Relaxed structures from a DFT study of randomly placed S atoms on N sites in HfN (Fm-3m); 2.9 per 100 lattice sites, or 6% of the N sites

They can include metastable forms, forms that only their symmetry keeps from distorting, and reference structures, such as a clean host or a free molecule. Many lattices were held, and may come from another functional. Learned potentials proposed many of the starting structures, and made any amorphous part.

A periodic cell (104 Hf, 98 N and 6 S atoms), relaxed in PBEsol with the lattice free:
208
Lattice="6.7957 -9.0551 6.799 -11.3164 -6.7821 0.0026 4.5344 -6.7909 -11.335" pbc="T T T"
Hf -2.259 -11.302 -9.234
N -4.517 -15.852 -9.063
Hf -4.51 -13.588 -9.06
N -2.257 -13.582 -9.076
Hf -0.005 -13.555 -9.071
N -4.527 -11.327 -9.078
N 0.025 -11.307 -9.084
Hf 2.289 -11.309 -9.082
Hf 0.023 -9.057 -9.057
N 2.288 -9.061 -9.074
Hf 4.546 -9.072 -9.07
N -2.24 -9.036 -9.069
Hf 2.282 -6.814 -9.077
N 4.546 -6.816 -9.073
Hf 0.037 -15.857 -6.98
Hf 2.268 -4.537 -6.975
Hf -2.261 -18.106 -6.801
N 0 -18.129 -6.823
Hf -4.531 -15.856 -6.806
N -2.254 -15.921 -6.8
N 2.302 -15.824 -6.836
Hf -2.244 -13.768 -6.805
N -4.526 -13.603 -6.805
N 0.03 -13.582 -6.818
Hf 2.292 -13.581 -6.824
N 4.554 -13.573 -6.807
Hf 6.795 -13.588 -6.803
N -6.84 -11.328 -6.806
Hf -4.67 -11.332 -6.813
S -2.235 -11.333 -6.796
Hf 0.196 -11.305 -6.826
N 2.348 -11.307 -6.813
Hf 4.536 -11.312 -6.809
N 6.789 -11.333 -6.801
N 4.533 -9.063 -6.81
N 0.033 -9.036 -6.8
Hf 2.282 -9.043 -6.826
Hf -2.229 -8.897 -6.793
Hf 0.034 -6.783 -6.799
N 2.274 -6.799 -6.821
Hf 4.52 -6.814 -6.805
N -4.526 -9.121 -6.718
Hf 2.49 -15.644 -4.551
N 2.286 -13.484 -4.614
N 4.541 -6.799 -4.608
N 0.004 -20.472 -4.542
Hf 2.272 -20.533 -4.541
Hf -0.197 -18.319 -4.539
N -2.346 -18.125 -4.527
S 2.248 -18.079 -4.536
Hf 4.706 -18.1 -4.543
N 6.878 -18.095 -4.532
N -4.583 -15.855 -4.533
S 0.039 -15.876 -4.534
N 9.074 -15.877 -4.541
Hf -2.421 -15.846 -4.521
N 4.647 -15.827 -4.544
Hf 6.825 -15.836 -4.538
Hf -4.505 -13.581 -4.542
N -2.26 -13.58 -4.533
Hf 4.564 -13.566 -4.544
N 6.805 -13.586 -4.539
Hf 9.054 -13.621 -4.537
Hf -0.008 -13.413 -4.548
Hf -6.621 -11.307 -4.514
N -4.461 -11.316 -4.517
N 0.013 -11.252 -4.532
Hf 2.284 -11.296 -4.536
N 4.546 -11.31 -4.536
Hf 6.795 -11.336 -4.535
Hf -0.009 -9.051 -4.532
N 2.273 -9.099 -4.547
Hf 4.542 -9.059 -4.542
N -6.773 -9.032 -4.518
Hf -4.507 -9.047 -4.508
N -2.257 -9.033 -4.516
Hf 2.251 -6.944 -4.542
N -4.526 -6.793 -4.502
Hf -2.274 -6.782 -4.516
N -0.021 -6.793 -4.534
Hf -0.161 -4.518 -4.515
S 2.267 -4.515 -4.531
Hf -2.267 -11.298 -4.354
Hf 2.279 -13.577 -2.438
Hf 4.516 -6.789 -2.447
Hf 0.018 -20.388 -2.279
Hf -2.266 -18.096 -2.262
Hf -4.544 -15.836 -2.254
N -2.263 -15.846 -2.255
N 2.297 -15.839 -2.257
Hf 4.545 -15.835 -2.268
N 6.816 -15.849 -2.27
N -4.52 -13.574 -2.275
Hf -2.248 -13.594 -2.281
N 0.012 -13.567 -2.267
N 4.556 -13.564 -2.284
Hf 6.8 -13.58 -2.278
N 9.064 -13.6 -2.334
N -6.784 -11.297 -2.258
Hf 0.026 -11.303 -2.253
N 2.275 -11.298 -2.273
Hf 4.526 -11.312 -2.269
N 6.784 -11.317 -2.264
N 4.52 -9.058 -2.283
Hf -6.801 -9.043 -2.269
N -4.529 -9.043 -2.256
Hf -2.258 -9.034 -2.263
N 0.001 -9.038 -2.262
Hf 2.267 -9.031 -2.263
N -6.795 -6.772 -2.262
Hf -4.536 -6.783 -2.251
N -2.273 -6.78 -2.261
Hf -0.006 -6.775 -2.277
N 2.246 -6.781 -2.267
Hf 0.014 -2.277 -2.27
N -0.009 -18.131 -2.247
Hf -4.535 -11.315 -2.245
N -2.255 -11.311 -2.2
N -9.051 -9.038 -2.248
Hf -2.263 -4.521 -2.246
N -0.009 -4.525 -2.248
Hf 2.273 -18.11 -2.095
Hf 0.035 -15.845 -2.088
Hf 2.266 -4.523 -2.088
N -6.781 -4.531 -0.06
N -2.257 -18.094 0.002
Hf -0.014 -18.115 0.022
Hf 2.274 -16.001 0.023
N -4.516 -15.842 0.008
Hf -2.27 -15.846 -0.001
N 4.561 -15.785 0.008
Hf -4.373 -13.57 -0.001
N -2.265 -13.567 -0.001
Hf -0.157 -13.559 0.007
S 2.271 -13.574 0
Hf 4.701 -13.572 -0.01
N 6.864 -13.576 -0.008
N 4.546 -11.368 -0.003
N -4.516 -11.293 -0.001
Hf -2.267 -11.279 -0.004
N -0.006 -11.292 0.001
Hf 6.816 -11.316 0.008
Hf -6.773 -11.131 0.005
Hf 2.259 -11.143 0.002
Hf 4.539 -9.205 0
Hf -9.062 -9.039 0.008
N -6.788 -8.976 0.002
Hf -4.519 -9.033 -0.005
N -2.268 -9.031 -0.008
Hf -0.02 -9.046 -0.003
N 2.244 -8.992 0.005
N -9.055 -6.845 0.006
Hf -6.776 -6.792 -0.004
N -4.523 -6.779 0.003
Hf -2.271 -6.783 0
N -0.08 -6.79 -0.002
Hf 2.082 -6.797 0.013
S 4.511 -6.777 -0.007
Hf -4.511 -4.523 0.001
N -2.264 -4.529 0.004
Hf -0.02 -4.523 0.011
Hf -2.252 -2.274 0.005
N 0.001 -2.273 0.002
Hf -0.008 -0.023 -0.002
N -0.007 -15.842 0.08
N 2.252 -4.517 0.073
N -2.26 -11.306 2.196
N -4.524 -9.04 2.193
Hf -2.252 -9.035 2.246
Hf -2.262 -17.926 2.286
Hf -4.542 -15.828 2.269
N -2.266 -15.767 2.269
Hf 0.017 -15.825 2.278
N -4.53 -13.574 2.268
Hf -2.261 -13.575 2.282
N 0.001 -13.563 2.282
N 4.471 -13.579 2.289
N -6.792 -11.312 2.275
Hf -4.542 -11.324 2.253
Hf 0.02 -11.307 2.261
N 2.264 -11.298 2.273
Hf 4.518 -11.312 2.273
N 6.78 -11.298 2.272
N 4.525 -9.06 2.278
Hf -6.796 -9.049 2.267
N 0.007 -9.042 2.255
Hf 2.272 -9.035 2.273
N -2.265 -6.777 2.255
Hf 0.004 -6.778 2.271
N 2.253 -6.791 2.285
N 0.01 -4.529 2.27
Hf 2.27 -4.544 2.273
Hf 2.27 -13.575 2.441
Hf 4.515 -6.803 2.432
Hf -2.26 -11.293 4.356
N -4.518 -15.855 4.531
Hf -2.26 -15.845 4.538
Hf -4.516 -13.589 4.525
N -2.266 -13.574 4.53
Hf -0.015 -13.552 4.54
N 0.013 -11.299 4.519
Hf 2.274 -11.309 4.528
N 4.542 -11.325 4.541
Hf 0.016 -9.053 4.515
N 2.282 -9.056 4.532
Hf 4.544 -9.078 4.533
N 2.262 -13.575 4.601
N 4.526 -6.814 4.592

A periodic cell (104 Hf, 98 N and 6 S atoms), relaxed in PBEsol with the lattice free:
208
Lattice="-11.3049 0.0026 -6.7686 -4.5386 9.066 9.0492 4.5416 9.0793 -9.061" pbc="T T T"
N -6.83 9.075 -13.573
Hf -4.658 9.073 -13.564
N -6.746 11.353 -11.37
N -6.791 6.816 -11.303
Hf -4.518 6.801 -11.291
Hf -6.787 9.079 -11.309
N -4.521 9.081 -11.283
N 0.026 9.077 -11.303
Hf -4.479 11.353 -11.313
Hf -9.042 11.339 -11.156
Hf -2.245 9.06 -11.139
Hf -6.759 11.333 -9.198
N 2.273 9.066 -9.068
N -4.493 11.351 -9.052
Hf -2.237 11.36 -9.05
Hf -9.055 13.444 -9.059
N -6.762 13.617 -9.143
Hf -9.216 4.551 -9.043
S -6.78 4.555 -9.038
N -9.055 6.819 -9.038
N -4.508 6.823 -9.029
Hf -2.246 6.81 -9.026
Hf -6.778 6.979 -9.039
Hf -9.054 9.072 -9.027
N -6.778 9.134 -9.049
Hf -4.516 9.085 -9.02
N -2.251 9.083 -8.977
Hf 0.026 9.082 -9.041
N -9.058 11.274 -8.974
Hf -6.768 13.841 -6.995
N -11.291 2.279 -6.794
Hf -9.016 2.286 -6.783
N -6.762 2.281 -6.779
N -9.058 4.549 -6.773
N -4.496 4.545 -6.758
Hf -2.246 4.541 -6.765
N 2.25 6.739 -6.795
Hf -9.045 6.803 -6.784
N -6.78 6.763 -6.761
Hf -4.515 6.801 -6.772
N -2.26 6.801 -6.77
Hf -0.01 6.802 -6.779
Hf -6.785 8.935 -6.779
Hf 2.257 8.904 -6.799
N -9.063 9.059 -6.765
N -4.513 9.067 -6.76
Hf -2.251 9.06 -6.772
N 0.002 9.062 -6.782
Hf -9.229 11.332 -6.758
Hf -4.359 11.347 -6.764
N -2.248 11.345 -6.774
Hf -0.14 11.34 -6.794
S 2.285 11.344 -6.811
N -9.064 13.622 -6.796
N -4.487 13.631 -6.803
Hf -2.231 13.627 -6.8
N -6.764 15.973 -6.807
S -6.794 11.388 -6.736
Hf -6.771 4.545 -6.612
Hf -9.061 15.894 -6.607
S -6.785 13.477 -4.572
N -11.387 13.603 -4.587
Hf -11.141 2.283 -4.525
N -8.977 2.288 -4.512
N -4.499 2.277 -4.516
Hf -6.768 2.472 -4.503
Hf -4.503 4.54 -4.511
N -2.259 4.544 -4.526
Hf -0.007 4.545 -4.538
N 2.24 4.539 -4.547
N -11.29 4.553 -4.53
Hf -9.042 4.55 -4.518
Hf -11.297 6.81 -4.54
N -9.046 6.805 -4.524
Hf -6.775 6.804 -4.497
N -4.51 6.801 -4.508
Hf -2.255 6.807 -4.512
N -0.007 6.805 -4.529
Hf 2.249 6.795 -4.522
N -6.784 8.961 -4.501
N -11.31 9.066 -4.526
Hf -9.052 9.063 -4.511
Hf -4.51 9.064 -4.505
N -2.256 9.064 -4.516
Hf 0.006 9.063 -4.529
N 2.257 9.061 -4.525
Hf -11.337 11.323 -4.509
N -9.077 11.31 -4.492
N -4.497 11.319 -4.494
Hf -2.248 11.326 -4.5
N 0 11.337 -4.528
Hf -9.21 13.599 -4.515
Hf -4.357 13.616 -4.528
N -2.185 13.608 -4.529
Hf 0.029 13.619 -4.541
Hf -11.334 15.878 -4.517
Hf -6.766 15.858 -4.488
N -4.482 15.879 -4.526
N -6.773 4.626 -4.434
N -9.073 15.87 -4.443
Hf -6.776 11.089 -4.293
Hf -11.334 13.6 -2.415
Hf -4.532 2.266 -2.262
N -2.266 2.276 -2.329
Hf -0.006 2.272 -2.282
Hf -11.317 4.543 -2.273
N -9.04 4.537 -2.257
N -0.07 4.539 -2.28
Hf -2.264 4.551 -2.274
N -11.283 6.811 -2.296
Hf -9.025 6.801 -2.269
Hf -4.517 6.804 -2.254
N -2.265 6.811 -2.266
Hf -0.011 6.812 -2.279
Hf -11.311 9.074 -2.272
Hf -2.266 9.066 -2.263
N -0.008 9.074 -2.268
N -11.314 11.329 -2.263
N -2.268 11.331 -2.255
Hf -0.023 11.336 -2.28
Hf -2.258 13.6 -2.262
N -0.006 13.602 -2.278
Hf -4.517 15.876 -2.261
N -2.318 15.871 -2.27
Hf -0.156 15.881 -2.289
N -6.777 2.274 -2.234
Hf -6.771 4.54 -2.234
N -4.515 4.54 -2.25
N -6.768 6.793 -2.238
Hf -6.771 9.046 -2.223
N -9.04 9.06 -2.25
N -4.511 9.055 -2.244
Hf -9.058 11.336 -2.246
N -6.785 11.329 -2.157
Hf -4.517 11.327 -2.247
N -9.055 13.597 -2.24
N -4.507 13.601 -2.25
N -6.783 15.88 -2.217
Hf -6.776 13.629 -2.119
Hf -2.272 2.266 -0.176
N -11.297 9.023 -0.069
Hf -0.015 0.004 -0.016
N -4.533 2.268 -0.003
Hf -9.026 4.537 0.008
N -6.769 4.542 0.011
Hf -4.507 4.531 0.007
N -2.264 4.545 -0.025
Hf -0.015 4.544 -0.014
S -13.563 6.805 0.012
Hf -11.118 6.815 -0.038
N -8.957 6.813 -0.005
Hf -6.77 6.803 0.008
N -4.52 6.806 -0.003
Hf -2.264 6.811 -0.022
N 0.002 6.806 -0.025
Hf -9.017 9.08 0.004
N -6.769 9.063 0.022
Hf -4.516 9.074 0.005
N -2.27 9.075 -0.014
Hf -0.016 9.061 -0.012
Hf -13.592 9.243 0.001
Hf -11.305 11.198 -0.008
N -9.04 11.335 0.019
Hf -6.775 11.324 0.019
N -4.521 11.336 0.012
Hf -2.272 11.335 -0.007
N -0.084 11.333 -0.012
N -13.588 11.41 -0.001
Hf -8.888 13.605 0.033
Hf -4.53 13.6 0.006
N -2.283 13.604 -0.012
Hf -0.021 13.615 -0.026
N -4.529 15.87 0.006
Hf -2.276 15.873 -0.009
N -0.024 15.881 -0.012
N -6.726 13.598 0.07
Hf -11.315 9.068 2.106
Hf -2.264 4.702 2.238
N -2.251 6.879 2.176
Hf -2.273 9.084 2.24
N -2.286 11.339 2.246
Hf -2.291 13.6 2.25
N -4.52 4.541 2.259
Hf -9.029 6.812 2.274
N -6.771 6.81 2.265
Hf -4.518 6.811 2.256
N -13.6 9.088 2.269
N -9.022 9.078 2.26
Hf -6.768 9.073 2.264
N -4.521 9.079 2.258
Hf -9.057 11.348 2.283
N -6.79 11.337 2.274
Hf -4.532 11.336 2.263
N -4.538 13.601 2.262
Hf -2.259 6.809 4.348
N -2.264 4.535 4.501
Hf -6.778 6.805 4.52
N -4.528 6.805 4.508
S -11.309 9.147 4.54
Hf -8.883 9.06 4.531
N -6.721 9.075 4.523
Hf -4.523 9.07 4.513
N -2.267 9.087 4.495
Hf -6.784 11.344 4.528
N -4.525 11.343 4.512
Hf -2.269 11.352 4.505
Hf -6.799 9.067 6.792
N -4.543 9.08 6.776

A periodic cell (104 Hf, 98 N and 6 S atoms), relaxed in PBEsol with the lattice free:
208
Lattice="-0.0025 -9.0568 9.0524 -4.5384 9.0605 9.0573 -13.5975 -2.2627 -2.2578" pbc="T T T"
Hf -13.576 -2.262 -2.23
Hf -13.579 -4.501 0.004
Hf -11.312 -2.263 0.008
N -9.069 -2.277 -0.012
N -13.579 -2.249 0.017
N -6.809 -0.076 -0.014
Hf -13.576 -0.002 0.016
N -11.324 -0.003 0.007
Hf -9.08 -0.021 -0.004
Hf -4.533 -0.018 -0.011
N -2.252 0.001 0.063
Hf -4.536 -2.26 2.101
Hf -9.07 -2.277 2.236
N -6.805 -2.287 2.233
N -4.53 -0.016 2.228
N -13.521 -4.498 2.269
Hf -11.324 -4.524 2.267
N -9.062 -4.537 2.251
N -11.324 -2.259 2.265
Hf -13.579 -2.239 2.267
N -2.255 -2.247 2.264
N -13.534 0.025 2.283
Hf -11.332 0.001 2.274
N -9.074 -0.022 2.25
Hf -6.804 -0.024 2.255
Hf -2.262 0.01 2.274
Hf -9.089 2.244 2.259
N -6.809 2.168 2.261
N -15.838 2.291 2.297
N -11.342 2.261 2.278
N -2.237 2.272 2.271
S -13.6 -6.778 4.537
Hf -11.165 -6.791 4.534
N -9.005 -6.801 4.523
Hf -4.539 -4.742 4.493
N -6.817 -4.555 4.452
N -11.325 -4.512 4.528
Hf -9.084 -4.537 4.513
N -2.242 -4.468 4.522
S -4.534 -2.364 4.525
N -9.136 -2.278 4.51
Hf -6.975 -2.259 4.5
N -13.592 -2.181 4.544
Hf -11.327 -2.247 4.527
Hf -2.089 -2.235 4.537
N -11.345 0.009 4.532
Hf -9.099 -0.018 4.514
N -6.832 -0.026 4.506
Hf -4.52 -0.004 4.515
N -2.237 0.017 4.537
N -9.155 2.242 4.533
Hf -15.865 2.276 4.548
N -13.607 2.279 4.545
Hf -11.348 2.261 4.543
S -4.544 2.351 4.525
Hf -13.61 4.535 4.547
N -11.361 4.516 4.536
Hf -9.11 4.516 4.54
Hf -13.582 -4.342 4.551
N -15.862 0.024 4.555
Hf -13.601 0.016 4.555
Hf -6.986 2.212 4.551
Hf -2.104 2.264 4.55
N -6.818 4.434 4.626
N -15.861 4.539 4.555
Hf -6.798 -4.552 6.618
N -6.827 -2.259 6.705
N -13.584 -9.063 6.818
Hf -11.331 -9.05 6.793
N -9.069 -9.066 6.792
N -11.322 -6.792 6.807
Hf -9.075 -6.795 6.802
N -6.808 -6.827 6.762
Hf -4.538 -6.824 6.791
N -2.263 -6.79 6.801
N -13.589 -4.499 6.819
Hf -11.338 -4.529 6.786
N -9.074 -4.529 6.779
N -4.604 -4.544 6.787
Hf -2.443 -4.52 6.786
N -11.353 -2.257 6.789
Hf -9.1 -2.264 6.785
N -15.856 -2.24 6.807
Hf -13.601 -2.242 6.812
N -2.256 -2.236 6.806
Hf -15.848 0.029 6.805
N -13.604 0.017 6.81
Hf -11.354 0.011 6.787
N -9.095 0.002 6.772
Hf -6.813 0.014 6.762
N -4.533 0.018 6.811
Hf -2.27 0.03 6.796
N -15.868 2.281 6.801
Hf -13.607 2.279 6.804
N -11.353 2.263 6.794
Hf -9.1 2.26 6.796
N -6.822 2.264 6.803
Hf -15.857 4.533 6.806
N -13.609 4.533 6.797
Hf -11.355 4.516 6.793
N -9.087 4.512 6.803
Hf -6.803 4.512 6.814
N -4.527 4.55 6.833
N -15.863 6.798 6.808
Hf -13.613 6.786 6.798
N -11.354 6.778 6.781
Hf -9.09 6.773 6.801
Hf -4.524 6.813 6.821
N -6.806 6.781 6.884
Hf -13.579 -6.783 6.974
Hf -4.531 -2.238 6.951
Hf -4.527 2.271 6.951
Hf -6.843 -2.065 8.87
Hf -6.824 -6.964 9.028
N -4.531 -6.802 8.99
Hf -11.347 -2.256 9.048
N -9.1 -2.247 9.034
N -11.356 0.006 9.045
Hf -9.102 0.011 9.039
N -6.811 0.106 8.962
Hf -11.353 2.268 9.042
N -9.091 2.276 9.041
Hf -6.819 2.301 9.044
N -11.336 4.518 9.046
Hf -9.086 4.523 9.047
Hf -11.361 6.774 9.038
N -9.079 6.783 9.001
N -13.585 -6.788 9.137
Hf -11.316 -6.8 9.067
N -9.071 -6.811 9.057
Hf -2.236 -6.78 9.054
N -15.785 -4.51 9.075
Hf -13.594 -4.507 9.075
N -11.404 -4.529 9.061
Hf -9.246 -4.524 9.057
S -6.803 -4.51 9.077
Hf -4.363 -4.513 9.075
N -2.19 -4.518 9.075
Hf -15.852 -2.233 9.064
N -13.598 -2.245 9.062
N -4.52 -2.236 9.114
Hf -2.233 -2.25 9.056
N -15.856 0.021 9.07
Hf -13.607 0.01 9.06
Hf -4.516 0.021 9.067
Hf -15.847 2.28 9.056
N -13.599 2.264 9.056
N -4.529 2.291 9.11
N -15.857 4.541 9.061
Hf -13.6 4.527 9.051
N -6.812 4.548 9.068
Hf -4.527 4.558 9.077
Hf -6.792 6.793 9.069
N -4.526 6.81 9.072
Hf -4.515 -6.821 11.149
Hf -6.816 0.195 11.13
Hf -18.096 2.285 11.16
Hf -13.592 -6.769 11.335
N -9.087 -4.554 11.333
N -13.599 -4.518 11.341
Hf -11.348 -4.534 11.332
N -4.522 -4.52 11.336
Hf -13.606 -2.256 11.325
N -11.415 -2.269 11.315
Hf -9.251 -2.278 11.309
S -6.802 -2.271 11.325
N -15.795 -2.238 11.334
Hf -4.35 -2.229 11.317
Hf -15.861 0.03 11.337
N -13.609 0.007 11.318
Hf -11.353 -0.003 11.304
N -9.094 -0.001 11.286
N -4.521 0.039 11.313
N -15.844 2.282 11.318
Hf -13.601 2.265 11.305
N -11.342 2.251 11.301
Hf -9.083 2.254 11.292
Hf -4.518 2.286 11.316
N -6.799 2.355 11.309
Hf -11.337 4.514 11.304
N -9.075 4.514 11.286
Hf -6.817 4.554 11.321
N -4.533 4.559 11.267
Hf -15.84 -4.509 11.35
Hf -2.263 -4.529 11.352
Hf -6.806 -4.737 11.524
Hf -4.499 -4.326 13.609
Hf -15.86 -2.255 13.602
N -13.609 -2.266 13.592
Hf -11.358 -2.289 13.584
N -9.103 -2.298 13.592
N -4.526 -2.184 13.602
N -15.855 0.002 13.596
Hf -13.61 -0.009 13.586
N -11.411 -0.027 13.572
Hf -9.244 -0.026 13.557
S -6.801 -0.02 13.564
Hf -4.355 0.003 13.579
Hf -11.359 2.237 13.565
N -9.086 2.166 13.566
N -4.526 2.278 13.576
Hf -6.787 2.42 13.596
Hf -6.836 -2.446 13.785
Hf -11.349 -0.02 15.833
N -9.088 -0.026 15.839
N -4.54 -0.05 15.87
Hf -4.52 2.108 15.858
Hf -6.821 0.006 16.009
